Relaxed surfaces of NbW4Si10 (I4/mmm)

Miller indices refer to the conventional cell with roughly a = 3.2 Å, c = 39.3 Å. A slab's termination, or an adsorbate's site, needn't be the most stable one. Unless it was free, the lattice is the bulk crystal's, which may come from another functional.

A (110) slab (5 Nb, 50 Si and 20 W atoms), relaxed in PBEsol:
75
Lattice="4.5385 0 0 -2.2692 19.7467 0 0 0 23.857" pbc="T T F"
Nb 0 0 7.308
Si 2.269 1.415 7.345
Si 0 18.331 7.345
Si 0 2.767 7.385
Si 0 5.274 7.368
Si 2.269 6.667 7.352
Si 2.269 9.179 7.361
Si 0 10.568 7.361
Si 0 13.079 7.352
Si 2.269 14.473 7.368
Si 2.269 16.98 7.385
W 2.269 4.032 7.527
W 0 7.922 7.518
W 2.269 11.825 7.518
W 0 15.714 7.527
Nb 2.269 0 9.616
Si 0 1.342 9.587
Si 2.269 2.692 9.648
Si 0 6.619 9.645
Si 0 9.214 9.647
Si 2.269 10.533 9.647
Si 2.269 13.127 9.645
Si 0 17.054 9.648
Si 2.269 18.405 9.587
W 0 4.007 9.701
Si 2.269 5.304 9.657
W 2.269 7.917 9.695
W 0 11.83 9.695
Si 0 14.442 9.657
W 2.269 15.74 9.701
Nb 0 0 11.928
Si 2.269 1.351 11.928
Si 0 2.662 11.928
W 2.269 3.995 11.928
Si 0 5.304 11.928
Si 2.269 6.608 11.928
W 0 7.915 11.928
Si 2.269 9.224 11.928
Si 0 10.523 11.928
W 2.269 11.831 11.928
Si 0 13.139 11.928
Si 2.269 14.442 11.928
W 0 15.752 11.928
Si 2.269 17.084 11.928
Si 0 18.396 11.928
Nb 2.269 0 14.241
Si 2.269 2.692 14.209
W 0 4.007 14.156
Si 2.269 5.304 14.2
Si 0 6.619 14.211
W 2.269 7.917 14.161
Si 0 9.214 14.21
Si 2.269 10.533 14.21
W 0 11.83 14.161
Si 2.269 13.127 14.211
Si 0 14.442 14.2
W 2.269 15.74 14.156
Si 0 17.054 14.209
Si 0 1.342 14.27
Si 2.269 18.405 14.27
W 2.269 4.032 16.33
W 0 7.922 16.339
W 2.269 11.825 16.339
W 0 15.714 16.33
Nb 0 0 16.549
Si 2.269 1.415 16.512
Si 0 2.767 16.471
Si 0 5.274 16.489
Si 2.269 6.667 16.505
Si 2.269 9.179 16.496
Si 0 10.568 16.496
Si 0 13.079 16.505
Si 2.269 14.473 16.489
Si 2.269 16.98 16.471
Si 0 18.331 16.512

A (110) slab with Nb3Si10W2 beyond the crystal's formula (7 Nb, 50 Si and 18 W atoms), relaxed in PBEsol:
75
Lattice="4.5385 0 0 -2.2692 19.7467 0 0 0 23.857" pbc="T T F"
Nb 2.269 4.012 7.313
Nb 2.269 19.722 7.32
Si 2.269 1.319 7.363
Si 0 2.69 7.437
Si -0.001 5.341 7.402
Si 2.269 6.705 7.366
Si 2.269 9.208 7.357
Si 0 10.597 7.352
Si 0 13.091 7.356
Si 2.27 14.469 7.393
Si 2.269 16.982 7.418
Si 0.001 18.319 7.35
W 0 7.951 7.519
W 2.269 11.84 7.536
W 0 15.715 7.544
Si 0 1.317 9.603
Si 2.269 2.693 9.597
Si 2.269 5.288 9.596
Si 0 6.632 9.647
Si 0 9.228 9.648
Si 2.269 18.397 9.608
Nb 0 19.729 9.628
W 0 4.005 9.661
W 2.269 7.925 9.688
Si 2.269 10.541 9.655
W 0 11.837 9.707
Si 2.269 13.134 9.667
Si 0 14.445 9.679
W 2.269 15.739 9.721
Si 0 17.046 9.674
Nb 0 0 11.928
Si 2.269 1.357 11.911
Si 0 2.666 11.906
W 2.269 3.996 11.901
Si 0 5.298 11.905
Si 2.269 6.601 11.904
W 0 7.914 11.918
Si 2.269 9.223 11.928
Si 0 10.523 11.929
W 2.269 11.833 11.939
Si 0 18.39 11.946
Si 0 13.146 11.953
Si 2.269 14.449 11.952
W 0 15.751 11.956
Si 2.269 17.081 11.951
W 0 4.007 14.136
W 2.269 7.91 14.15
Nb 2.269 0.017 14.229
Si 0 1.35 14.249
Si 2.269 2.701 14.182
Si 2.269 5.301 14.178
Si 0 6.613 14.19
Si 0 9.206 14.202
Si 2.269 10.518 14.209
W 0 11.822 14.169
Si 2.269 13.114 14.209
W 2.269 15.741 14.196
Si 0 14.459 14.261
Si 0 17.054 14.26
Si 2.269 18.43 14.254
W 2.269 4.032 16.313
W 0 7.906 16.321
W 2.269 11.795 16.338
Si 0 2.765 16.439
Si 2.269 17.056 16.42
Nb 0 0.025 16.537
Si 2.268 1.428 16.507
Si 0 5.278 16.464
Si 2.27 6.656 16.5
Si 2.269 9.15 16.505
Si 0.001 10.538 16.5
Si 0 13.042 16.49
Si 2.27 14.405 16.455
Nb 0 15.735 16.544
Si 0.001 18.428 16.494

A (110) slab with NbSi6 beyond the crystal's formula (5 Nb, 46 Si and 16 W atoms), relaxed in PBEsol:
67
Lattice="4.5385 0 0 -2.2692 19.7467 0 0 0 23.857" pbc="T T F"
Si 0 18.319 7.349
Nb 0 0.014 7.38
Si 2.269 1.277 7.353
Si 0 10.664 7.421
Si 0 13.117 7.396
Si 2.269 14.46 7.403
Si 2.269 17.009 7.416
Si 0 2.63 7.637
Si 2.269 9.273 7.616
W 2.269 11.836 7.572
W 0 15.711 7.589
Si 2.269 2.756 9.449
Si 0 9.158 9.479
Si 2.269 5.295 9.601
Si 0 6.612 9.572
Si 2.269 18.386 9.626
Nb 0 19.712 9.624
Si 0 1.305 9.661
W 0 3.979 9.702
W 2.269 7.953 9.706
Si 2.269 10.561 9.734
W 0 11.853 9.72
Si 2.269 13.144 9.703
Si 0 14.439 9.718
W 2.269 15.741 9.698
Si 0 17.055 9.692
Nb 0 0 11.928
Si 2.269 1.37 11.889
Si 0 2.683 11.882
W 2.269 4.002 11.9
Si 0 5.308 11.881
Si 2.269 6.601 11.881
W 0 7.901 11.888
Si 2.269 9.226 11.927
Si 0 10.52 11.93
W 2.269 11.846 11.969
Si 0 13.146 11.976
Si 2.269 14.439 11.976
W 0 15.744 11.956
Si 2.269 17.064 11.975
Si 0 18.377 11.968
Si 2.269 5.307 14.139
W 2.269 7.893 14.137
Si 0 9.186 14.123
Nb 2.269 0.035 14.233
Si 0 1.361 14.231
Si 2.269 2.692 14.165
W 0 4.005 14.159
Si 0 6.603 14.154
W 0 11.794 14.151
W 2.269 15.768 14.155
Si 2.269 18.442 14.196
Si 2.269 13.134 14.285
Si 0 14.452 14.256
Si 2.269 10.588 14.378
Si 0 16.991 14.408
Si 0 10.474 16.241
Si 2.269 17.117 16.22
W 2.269 4.035 16.268
W 0 7.91 16.285
Si 0 2.738 16.441
Si 2.269 9.082 16.436
Si 2.269 1.428 16.508
Si 0 5.286 16.454
Si 2.269 6.63 16.461
Si 0 18.47 16.504
Nb 2.269 19.733 16.477

A (110) slab with Si20 beyond the crystal's formula (4 Nb, 60 Si and 16 W atoms), relaxed in PBEsol:
80
Lattice="4.5385 0 0 -2.2692 19.7467 0 0 0 26.1262" pbc="T T F"
Si 3.805 3.348 7.298
Si 1.542 16.395 7.3
Si 0.047 5.611 7.379
Si 2.344 6.812 7.398
Si 2.335 9.237 7.419
Si 0.068 10.509 7.42
Si 0.083 12.935 7.399
Si 2.325 14.134 7.381
Si 1.27 2.068 7.759
Si -0.993 17.678 7.76
Nb 2.196 0.001 9.506
Si 2.323 5.363 9.64
Si 0.026 6.676 9.609
Si 0.038 9.211 9.621
Si 2.31 10.535 9.622
Si 2.302 13.07 9.61
Si 0.064 14.383 9.64
Si -0.107 1.323 9.684
Si 2.402 2.753 9.717
W 0.067 4.043 9.651
W 2.348 15.705 9.652
Si 0.142 16.995 9.716
Si 2.166 18.425 9.684
W 2.3 7.938 9.759
W 0.036 11.808 9.76
Nb 0.03 0.001 11.911
Si 2.288 1.333 11.884
Si 0.049 2.675 11.935
W 2.316 3.989 11.939
Si 0.045 5.307 11.893
Si 2.306 6.601 11.937
Si 2.311 9.236 11.932
Si 0.045 10.51 11.932
Si 0.051 13.146 11.937
Si 2.333 14.44 11.894
W 0.064 15.759 11.94
Si 2.337 17.073 11.935
Si 0.025 18.416 11.885
W 0.039 7.907 11.967
W 2.316 11.84 11.967
Nb 2.316 0 14.218
Si 0.045 1.331 14.244
Si 2.285 2.676 14.195
W 0.018 3.99 14.187
Si 2.289 5.307 14.232
Si 0.033 6.603 14.187
W 2.308 7.907 14.156
Si 0.045 9.236 14.19
Si 2.316 10.511 14.19
W 0.053 11.839 14.156
Si 2.329 13.145 14.187
Si 0.075 14.439 14.233
W 2.345 15.756 14.186
Si 0.079 17.073 14.195
Si 2.316 18.416 14.244
Si -0.099 2.741 16.405
W 0.042 7.94 16.365
W 2.321 11.807 16.363
Si 2.468 17.008 16.403
Si 2.368 1.33 16.457
W 2.247 4.049 16.48
Si -0.001 5.363 16.483
Si 2.305 6.678 16.517
Si 2.313 9.212 16.5
Si 0.049 10.536 16.5
Si 0.06 13.069 16.516
Si 2.368 14.384 16.484
W 0.122 15.698 16.479
Si 0.003 18.418 16.46
Nb 0.051 -0.002 16.586
Si 1.018 2.091 18.38
Si 1.353 17.65 18.381
Si 0.019 6.817 18.727
Si 0.038 9.238 18.706
Si 2.327 10.509 18.705
Si 2.35 12.931 18.726
Si 3.042 3.355 18.828
Si 2.303 5.62 18.75
Si 0.065 14.124 18.751
Si -0.675 16.389 18.827

A (110) slab with NbSi12W2 beyond the crystal's formula (5 Nb, 52 Si and 18 W atoms), relaxed in PBEsol:
75
Lattice="4.5385 0 0 -2.2692 19.7467 0 0 0 23.857" pbc="T T F"
Si 2.269 1.251 7.244
Si 0 18.361 7.244
Nb 0 0.117 7.313
Si 2.269 9.199 7.344
Si 0 10.531 7.32
Si 0 13.087 7.282
Si 2.269 14.444 7.314
Si 2.268 17.037 7.342
Si 0 2.759 7.395
Si 0 5.246 7.367
Si 2.269 6.759 7.352
W 0 7.813 7.53
W 2.269 11.789 7.505
W -0.001 15.735 7.471
Si 2.269 3.995 7.749
Si 2.269 18.438 9.549
Nb 2.269 0.033 9.578
Si 0 1.351 9.616
Si 0 9.188 9.642
Si 2.269 10.51 9.638
Si 2.269 13.12 9.596
Si 0 14.446 9.582
W 2.269 15.753 9.631
Si 0 17.077 9.578
W 0 4.007 9.716
Si 0 6.601 9.69
W 2.269 7.875 9.709
W 0 11.806 9.65
Si 2.269 2.625 9.839
Si 2.269 5.328 9.838
Nb 0 0 11.928
Si 2.269 9.225 11.946
Si 0 10.522 11.911
W 2.269 11.832 11.903
Si 0 13.121 11.85
Si 2.269 14.445 11.853
W 0 15.751 11.873
Si 2.269 17.1 11.855
Si 0 18.43 11.855
Si 2.269 1.317 12.002
Si 0 2.647 12.002
W 2.269 3.996 11.984
Si 0 5.302 12.004
Si 2.269 6.626 12.007
W 0 7.915 11.953
Si 0 14.419 14.019
Si 0 17.122 14.018
W 0 11.872 14.148
W 2.269 15.74 14.141
W 0 3.994 14.226
W 2.269 7.941 14.207
Si 0 9.237 14.219
Si 2.27 10.559 14.215
Si 2.269 13.146 14.167
Si 2.269 18.396 14.241
Si 0 1.309 14.308
Si 2.27 2.67 14.279
Si 2.27 5.3 14.275
Si 0 6.627 14.261
Nb 0 19.713 14.279
Si 0 15.751 16.108
W 2.27 11.933 16.327
W 2.27 4.012 16.386
W 0 7.958 16.352
Si 0.001 2.71 16.515
Si 0.001 5.303 16.543
Si 2.269 9.216 16.537
Si 0.001 10.547 16.513
Si 0 12.988 16.505
Si 2.27 14.501 16.49
Si 2.27 16.987 16.462
Nb 2.27 19.63 16.543
Si 2.269 1.386 16.613
Si 2.269 6.66 16.575
Si 0 18.495 16.613

A (110) slab with Si16W6 beyond the crystal's formula (3 Nb, 46 Si and 18 W atoms), relaxed in PBEsol:
67
Lattice="4.5385 0 0 -2.2692 19.7467 0 0 0 23.857" pbc="T T F"
Si 2.269 6.73 7.411
Si 2.269 9.197 7.362
Si 0 10.556 7.375
Si 0 13.075 7.366
Si 2.269 14.431 7.378
Si 2.269 16.876 7.393
W 0 7.907 7.535
W 2.269 11.82 7.548
Si 0 5.328 7.591
W 0 15.718 7.556
Si 0 18.268 7.564
Si 2.269 18.441 9.448
Si 2.269 5.228 9.451
Si 0 1.388 9.631
Nb 0 19.734 9.632
Si 2.269 2.683 9.663
W 0 4.043 9.723
Si 0 6.637 9.7
W 2.269 7.94 9.698
Si 0 9.223 9.654
Si 2.269 10.528 9.661
W 0 11.832 9.694
Si 2.269 13.129 9.669
Si 0 14.435 9.679
W 2.269 15.725 9.697
Si 0 17.049 9.72
Nb 0 0 11.928
Si 2.269 1.343 11.947
Si 0 2.654 11.94
W 2.269 3.998 11.909
Si 0 5.293 11.903
Si 2.269 6.591 11.885
W 0 7.919 11.935
Si 2.269 9.221 11.929
Si 0 10.526 11.928
W 2.269 11.828 11.922
W 0 15.749 11.948
Si 2.269 17.093 11.917
Si 0 18.404 11.91
Si 0 13.156 11.972
Si 2.269 14.454 11.954
Si 2.269 2.698 14.137
W 2.269 15.703 14.134
Nb 2.269 0.013 14.225
W 0 4.021 14.16
Si 2.269 5.311 14.178
Si 0 6.618 14.188
W 2.269 7.915 14.162
Si 0 9.219 14.196
Si 2.269 10.524 14.203
W 0 11.807 14.159
Si 2.269 13.11 14.157
Si 0 17.064 14.193
Si 2.269 18.358 14.226
Si 0 1.306 14.409
Si 0 14.518 14.406
Si 2.269 1.479 16.293
W 2.269 4.029 16.301
W 0 7.927 16.309
W 2.269 11.84 16.322
Si 2.269 14.418 16.266
Si 0 13.017 16.446
Si 0 2.871 16.464
Si 0 5.316 16.479
Si 2.269 6.671 16.491
Si 2.269 9.191 16.482
Si 0 10.55 16.495

A (110) slab with Si8W2 beyond the crystal's formula (4 Nb, 48 Si and 18 W atoms), relaxed in PBEsol:
70
Lattice="4.5385 0 0 -2.2692 19.7467 0 0 0 26.1262" pbc="T T F"
Si 0 2.831 7.392
Si 0 5.276 7.424
Si 2.27 1.499 7.556
W 2.27 4.053 7.565
Si 2.269 6.626 7.593
Si 0 1.331 9.474
Si 0 6.702 9.511
Si 0 9.239 9.606
Si 2.269 10.583 9.629
Si 2.269 13.073 9.626
Si 0 14.482 9.65
Si 2.27 18.302 9.598
Nb 0 19.743 9.613
Si 2.269 2.693 9.709
W 0 4.009 9.704
Si 2.269 5.308 9.72
W 2.269 7.911 9.723
Si 0 17.003 9.702
W 0 11.838 9.81
W 2.27 15.714 9.801
Si 2.269 1.332 11.894
Si 0 2.656 11.908
Si 0 5.324 11.901
Si 2.269 6.632 11.912
W 0 7.934 11.929
Si 2.269 9.236 11.925
Si 0 10.533 11.926
Si 0 13.132 11.937
Si 2.269 14.438 11.931
Si 2.269 17.059 11.923
Si 0 18.396 11.926
Nb 2.269 19.73 11.88
W 2.269 4.003 11.951
W 2.269 11.837 11.956
W 0 15.742 11.981
W 0 4.005 14.145
Nb 2.269 0.017 14.246
Si 0 1.35 14.2
Si 2.269 2.688 14.203
Si 2.269 5.309 14.195
Si 0 6.615 14.189
W 2.269 7.91 14.17
Si 0 9.213 14.2
Si 2.269 10.511 14.201
W 0 11.813 14.197
Si 2.269 13.115 14.214
Si 0 14.423 14.225
W 2.269 15.744 14.175
Si 0 17.091 14.219
Si 2.269 18.415 14.233
W 2.269 4.032 16.325
W 0 7.909 16.316
Si 0 2.744 16.425
W 2.269 11.835 16.403
Si 2.269 14.439 16.407
W 0 15.737 16.422
Si 2.269 17.053 16.417
Nb 0 0.004 16.513
Si 2.269 1.444 16.528
Si 0 5.265 16.476
Si 2.269 6.673 16.5
Si 2.269 9.163 16.497
Si 0 10.508 16.52
Si 0 13.045 16.615
Si 0 18.415 16.652
Si 2.27 13.12 18.533
W 2.269 15.694 18.561
Si 2.269 18.248 18.571
Si 0 14.471 18.702
Si 0 16.915 18.734

A (110) slab with Nb2Si8 beyond the crystal's formula (6 Nb, 48 Si and 16 W atoms), relaxed in PBEsol:
70
Lattice="4.5385 0 0 -2.2692 19.7467 0 0 0 26.1262" pbc="T T F"
Si 2.269 1.29 7.333
Si 0 18.457 7.333
Nb 0 0 7.472
Si 0 2.615 7.68
Si 2.269 17.132 7.68
Si 2.269 2.766 9.507
Si 0 16.981 9.507
Nb 2.269 0 9.625
Si 2.269 5.307 9.62
Si 0 6.656 9.634
Si 0 9.168 9.606
Si 2.269 10.579 9.606
Si 2.269 13.091 9.634
Si 0 14.439 9.62
Si 0 1.329 9.721
W 0 3.999 9.716
W 2.269 15.748 9.716
Si 2.269 18.418 9.721
W 2.269 7.925 9.792
W 0 11.822 9.792
Si 2.269 1.39 11.895
Si 0 2.713 11.919
W 2.269 4.019 11.924
Si 0 5.311 11.939
Si 2.269 6.618 11.91
Si 2.269 9.224 11.915
Si 0 10.523 11.915
Si 0 13.129 11.91
Si 2.269 14.436 11.939
W 0 15.728 11.924
Si 2.269 17.034 11.919
Si 0 18.357 11.895
Nb 0 0 11.956
W 0 7.92 11.954
W 2.269 11.827 11.954
Nb 2.269 0 14.171
Si 0 1.39 14.231
Si 2.269 2.713 14.208
W 0 4.019 14.202
Si 2.269 5.311 14.187
Si 0 6.618 14.216
W 2.269 7.92 14.172
Si 0 9.224 14.212
Si 2.269 10.523 14.212
W 0 11.827 14.172
Si 2.269 13.129 14.216
Si 0 14.436 14.187
W 2.269 15.728 14.202
Si 0 17.034 14.208
Si 2.269 18.357 14.231
W 0 7.925 16.335
W 2.269 11.822 16.335
Si 2.269 1.329 16.405
W 2.269 3.999 16.41
W 0 15.748 16.41
Si 0 18.418 16.405
Nb 0 0 16.501
Si 0 5.307 16.507
Si 2.269 6.656 16.493
Si 2.269 9.168 16.52
Si 0 10.579 16.52
Si 0 13.091 16.493
Si 2.269 14.439 16.507
Si 0 2.766 16.619
Si 2.269 16.981 16.619
Si 2.269 2.615 18.446
Si 0 17.132 18.446
Nb 2.269 0 18.654
Si 0 1.29 18.794
Si 2.269 18.457 18.794

A (110) slab with NbSi10W2 beyond the crystal's formula (5 Nb, 50 Si and 18 W atoms), relaxed in PBEsol:
73
Lattice="4.5385 0 0 -2.2692 19.7467 0 0 0 23.857" pbc="T T F"
Si 0 13.07 7.31
Si 2.269 14.462 7.331
Si 0 18.381 7.336
Nb 0 0.103 7.359
Si 2.269 1.43 7.394
Si 2.269 6.621 7.438
Si 2.269 9.132 7.372
Si 0 10.527 7.367
Si 2.269 17.05 7.382
Si 0 2.81 7.517
Si 0 5.232 7.491
W 0 7.862 7.544
W 2.269 11.788 7.509
W 0 15.738 7.512
Nb 2.269 0.017 9.611
Si 2.269 2.731 9.571
Si 2.269 5.245 9.585
Si 2.269 10.512 9.642
Si 2.269 13.119 9.612
Si 0 14.44 9.628
W 2.269 15.751 9.642
Si 0 17.071 9.637
Si 2.269 18.427 9.597
Si 0 1.368 9.657
Si 0 6.598 9.714
W 2.269 7.895 9.707
Si 0 9.195 9.653
W 0 11.817 9.669
W 0 4.012 9.786
Nb 0 0 11.928
Si 2.269 1.362 11.904
Si 2.269 6.597 11.93
Si 2.269 9.22 11.941
Si 0 10.527 11.915
W 2.269 11.826 11.897
Si 0 13.15 11.927
Si 2.269 14.441 11.874
W 0 15.749 11.878
Si 2.269 17.088 11.886
Si 0 2.659 11.971
W 2.269 3.998 11.979
Si 0 5.306 11.983
W 0 7.921 11.96
Si 0 18.385 11.953
Si 2.269 13.148 14.143
W 2.269 15.735 14.071
Si 2.269 2.675 14.22
W 0 3.996 14.215
Si 2.269 5.307 14.229
Si 0 6.628 14.245
W 2.269 7.93 14.188
Si 0 9.235 14.215
Si 2.269 10.552 14.204
W 0 11.851 14.15
Si 2.269 18.378 14.2
Nb 0 19.729 14.246
Si 0 1.32 14.26
Si 0 14.502 14.272
Si 0 17.016 14.286
W 2.269 4.008 16.345
W 0 7.958 16.348
W 2.269 11.885 16.313
Si 2.269 16.937 16.34
Si 0 13.125 16.419
Si 2.269 14.514 16.366
Si 2.269 1.366 16.521
Si 0 2.697 16.475
Si 0 5.284 16.526
Si 2.269 6.676 16.547
Si 2.269 9.22 16.49
Si 0 10.615 16.485
Si 0 18.317 16.463
Nb 2.269 19.644 16.498

A (110) slab with Nb2Si16 beyond the crystal's formula (6 Nb, 56 Si and 16 W atoms), relaxed in PBEsol:
78
Lattice="4.5385 0 0 -2.2692 19.7467 0 0 0 26.1262" pbc="T T F"
Si 0 18.624 7.292
Nb 0 0.138 7.449
Si 2.269 1.487 7.422
Si 0 5.304 7.445
Si 2.269 8.936 7.406
Si 0 2.874 7.544
Si 2.269 6.532 7.458
Si 0 10.185 7.61
Si 2.269 17.248 7.624
Si 0 17.036 9.442
Si 2.269 13.097 9.546
Si 0 14.433 9.526
Nb 2.269 0.065 9.634
Si 2.269 2.783 9.603
Si 2.269 10.52 9.555
W 0 11.725 9.639
W 2.269 15.784 9.635
Si 0 1.423 9.705
Si 2.269 5.284 9.698
Si 0 6.585 9.681
Si 0 9.071 9.718
Si 2.269 18.493 9.68
W 0 4.029 9.818
W 2.269 7.863 9.788
Si 0 13.124 11.824
Si 2.269 14.44 11.835
W 0 15.736 11.83
Si 2.269 17.054 11.846
Si 2.269 1.395 11.913
Si 0 10.52 11.874
W 2.269 11.838 11.887
Si 0 18.376 11.867
Nb 0 0.007 11.955
Si 0 2.694 12.016
W 2.269 3.999 12.035
Si 0 5.311 12.026
Si 2.269 6.594 11.999
W 0 7.911 12.018
Si 2.269 9.221 11.954
W 0 11.836 14.108
Si 2.269 13.153 14.127
Si 0 14.436 14.101
W 2.269 15.748 14.091
Si 0 17.053 14.11
W 2.269 7.909 14.239
Si 2.269 10.526 14.172
Si 2.269 18.352 14.214
Nb 0 19.739 14.171
Si 0 1.37 14.259
Si 2.269 2.693 14.28
W 0 4.011 14.296
Si 2.269 5.307 14.291
Si 0 6.623 14.302
Si 0 9.227 14.252
W 2.269 11.884 16.338
W 0 15.717 16.308
Si 2.269 1.254 16.446
Si 0 10.675 16.408
Si 0 13.162 16.445
Si 2.269 14.463 16.428
Si 0 18.324 16.421
W 2.269 3.963 16.491
W 0 8.021 16.487
Si 2.269 16.964 16.523
Nb 2.269 19.681 16.492
Si 0 5.314 16.6
Si 2.269 6.649 16.58
Si 2.269 9.227 16.572
Si 0 2.71 16.684
Si 2.269 2.499 18.502
Si 0 9.561 18.516
Si 0 16.873 18.582
Si 2.269 10.811 18.72
Si 2.269 13.215 18.668
Si 0 14.443 18.681
Si 2.269 18.26 18.704
Nb 0 19.608 18.677
Si 0 1.123 18.834

A (110) slab with Nb5Si10 beyond the crystal's formula (9 Nb, 50 Si and 16 W atoms), relaxed in PBEsol:
75
Lattice="4.5385 0 0 -2.2692 19.7467 0 0 0 23.857" pbc="T T F"
Nb 0 0.034 7.321
Si 2.27 1.42 7.344
Nb 2.27 11.802 7.324
Nb 0 15.751 7.327
Si 0 2.765 7.418
Si 0 5.258 7.389
Si 2.27 6.624 7.38
Si 2.27 9.107 7.396
Si 0 10.464 7.393
Si 0.001 13.103 7.417
Si 2.269 14.476 7.412
Si 2.27 17.073 7.423
Si 0 18.431 7.364
W 2.269 4.024 7.56
W 0.001 7.872 7.557
Nb 2.269 0.018 9.628
Si 0 1.35 9.608
Si 2.269 10.524 9.605
Si 2.269 13.107 9.599
Si 0 14.472 9.607
Si 0 17.067 9.603
Si 2.269 18.435 9.604
Si 2.269 2.696 9.681
W 0 4.005 9.731
Si 2.269 5.295 9.696
Si 0 6.6 9.69
W 2.27 7.898 9.724
Si 0 9.188 9.677
W 0 11.816 9.658
W 2.269 15.754 9.66
Nb 0 0 11.928
Si 2.269 1.354 11.947
Si 0 2.661 11.948
Si 2.269 9.224 11.93
Si 0 10.523 11.927
W 2.269 11.833 11.899
Si 0 13.143 11.885
Si 2.269 14.447 11.888
W 0 15.752 11.892
Si 2.269 17.085 11.909
Si 0 18.393 11.91
W 2.269 3.995 11.965
Si 0 5.3 11.969
Si 2.269 6.603 11.972
W 0 7.914 11.958
W 0 11.848 14.133
W 2.269 15.741 14.126
W 0 3.993 14.197
W 2.269 7.931 14.199
Si 2.269 10.558 14.18
Si 2.269 13.147 14.166
Si 0 14.451 14.161
Si 0 17.05 14.176
Si 2.269 18.397 14.249
Nb 0 19.728 14.229
Si 0 1.312 14.253
Si 2.269 2.68 14.254
Si 2.269 5.275 14.25
Si 0 6.639 14.258
Si 0 9.222 14.252
W 2.269 11.875 16.3
W 0 15.722 16.297
Si 0 2.674 16.434
Si 0 5.271 16.444
Si 2.269 6.644 16.44
Si 2.269 16.982 16.439
Si 2.269 1.316 16.493
Nb 2.269 3.995 16.529
Nb 0 7.945 16.533
Si 2.269 9.283 16.464
Si 0 10.64 16.461
Si -0.001 13.123 16.477
Si 2.269 14.488 16.468
Si 0 18.327 16.513
Nb 2.269 19.713 16.536

A (110) slab with Nb8Si20W2 beyond the crystal's formula (11 Nb, 50 Si and 14 W atoms), relaxed in PBEsol:
75
Lattice="4.5385 0 0 -2.2692 19.7467 0 0 0 23.857" pbc="T T F"
Nb 0 0.014 7.339
Nb 2.269 4.007 7.337
Nb 2.27 11.82 7.331
Nb 0 15.75 7.341
Si 2.27 1.326 7.359
Si 0 5.315 7.431
Si 2.269 6.668 7.399
Si 2.27 9.137 7.395
Si 0 10.49 7.387
Si 0.001 13.113 7.435
Si 2.269 14.484 7.436
Si -0.001 18.416 7.361
Si 0 2.694 7.476
Si 2.27 17.078 7.451
W 0 7.902 7.56
Nb 2.269 0.002 9.639
Si 0 1.327 9.628
Si 2.269 2.699 9.625
Si 2.269 5.28 9.636
Si 2.269 10.533 9.61
Si 2.269 13.114 9.614
Si 0 14.476 9.63
Si 0 17.06 9.626
Si 2.269 18.427 9.625
W 0 4.005 9.695
Si 0 6.612 9.693
W 2.269 7.907 9.717
Si 0 9.204 9.68
W 0 11.822 9.669
W 2.27 15.754 9.679
Nb 0 0 11.928
Si 2.269 1.36 11.93
Si 0 2.666 11.929
W 2.269 3.995 11.938
Si 0 5.295 11.949
Si 2.269 6.597 11.95
W 0 7.913 11.95
Si 2.269 9.224 11.928
Si 0 10.523 11.929
W 2.269 11.834 11.907
Si 0 13.15 11.907
Si 2.269 14.451 11.908
W 0 15.751 11.919
Si 2.27 17.08 11.928
Si 0 18.387 11.927
W 0 11.839 14.14
Nb 2.269 -0.002 14.218
Si 0 1.32 14.232
Si 2.269 2.686 14.231
W 0 3.992 14.178
Si 2.269 5.271 14.227
Si 0 6.633 14.243
W 2.269 7.924 14.188
Si 0 9.213 14.247
Si 2.269 10.543 14.177
Si 2.269 13.135 14.164
Si 0 14.466 14.221
W 2.269 15.741 14.162
Si 0 17.048 14.232
Si 2.269 18.42 14.229
W 2.269 11.845 16.297
Si -0.001 2.669 16.406
Si 0 5.262 16.421
Si 2.269 6.634 16.422
Si 2.269 14.432 16.426
Si 2.27 17.052 16.381
Si 2.27 1.331 16.496
Nb 2.269 3.997 16.516
Nb 0 7.927 16.526
Si 2.269 9.257 16.47
Si 0 10.61 16.462
Si 0 13.078 16.458
Nb 0 15.74 16.52
Si -0.001 18.421 16.498
Nb 2.269 19.733 16.518

A (110) slab with Si22W8 beyond the crystal's formula (3 Nb, 52 Si and 20 W atoms), relaxed in PBEsol:
75
Lattice="4.5385 0 0 -2.2692 19.7467 0 0 0 23.857" pbc="T T F"
Si 2.269 1.419 7.201
Si 0 18.328 7.201
Si 0 5.3 7.335
Si 2.269 9.191 7.349
Si 0 10.556 7.349
Si 2.269 14.447 7.335
Si 0 2.845 7.372
Si 2.269 6.641 7.351
Si 0 13.105 7.351
Si 2.269 16.902 7.372
W 2.269 3.971 7.508
W 0 7.907 7.525
W 2.269 11.839 7.525
W 0 15.776 7.508
Si 0 0 7.613
Nb 2.269 0 9.514
Si 2.269 2.683 9.621
Si 0 6.611 9.647
Si 0 9.212 9.645
Si 2.269 10.535 9.645
Si 2.269 13.135 9.647
Si 0 17.064 9.621
Si 0 1.383 9.742
W 0 3.991 9.689
Si 2.269 5.29 9.652
W 2.269 7.907 9.688
W 0 11.84 9.688
Si 0 14.456 9.652
W 2.269 15.756 9.689
Si 2.269 18.364 9.742
Nb 0 0 11.928
Si 2.269 1.344 11.928
Si 0 2.689 11.928
W 2.269 3.983 11.928
Si 0 5.301 11.928
Si 2.269 6.601 11.928
W 0 7.911 11.928
Si 2.269 9.219 11.928
Si 0 10.527 11.928
W 2.269 11.836 11.928
Si 0 13.146 11.928
Si 2.269 14.445 11.928
W 0 15.764 11.928
Si 2.269 17.058 11.928
Si 0 18.403 11.928
Si 0 1.383 14.115
Si 2.269 18.364 14.115
Si 2.269 2.683 14.236
W 0 3.991 14.168
Si 2.269 5.29 14.205
Si 0 6.611 14.21
W 2.269 7.907 14.169
Si 0 9.212 14.212
Si 2.269 10.535 14.212
W 0 11.84 14.169
Si 2.269 13.135 14.21
Si 0 14.456 14.205
W 2.269 15.756 14.168
Si 0 17.064 14.236
Nb 2.269 0 14.343
Si 0 0 16.244
W 2.269 3.971 16.349
W 0 7.907 16.332
W 2.269 11.839 16.332
W 0 15.776 16.349
Si 0 2.845 16.485
Si 0 5.3 16.522
Si 2.269 6.641 16.506
Si 2.269 9.191 16.508
Si 0 10.556 16.508
Si 0 13.105 16.506
Si 2.269 14.447 16.522
Si 2.269 16.902 16.485
Si 2.269 1.419 16.655
Si 0 18.328 16.655
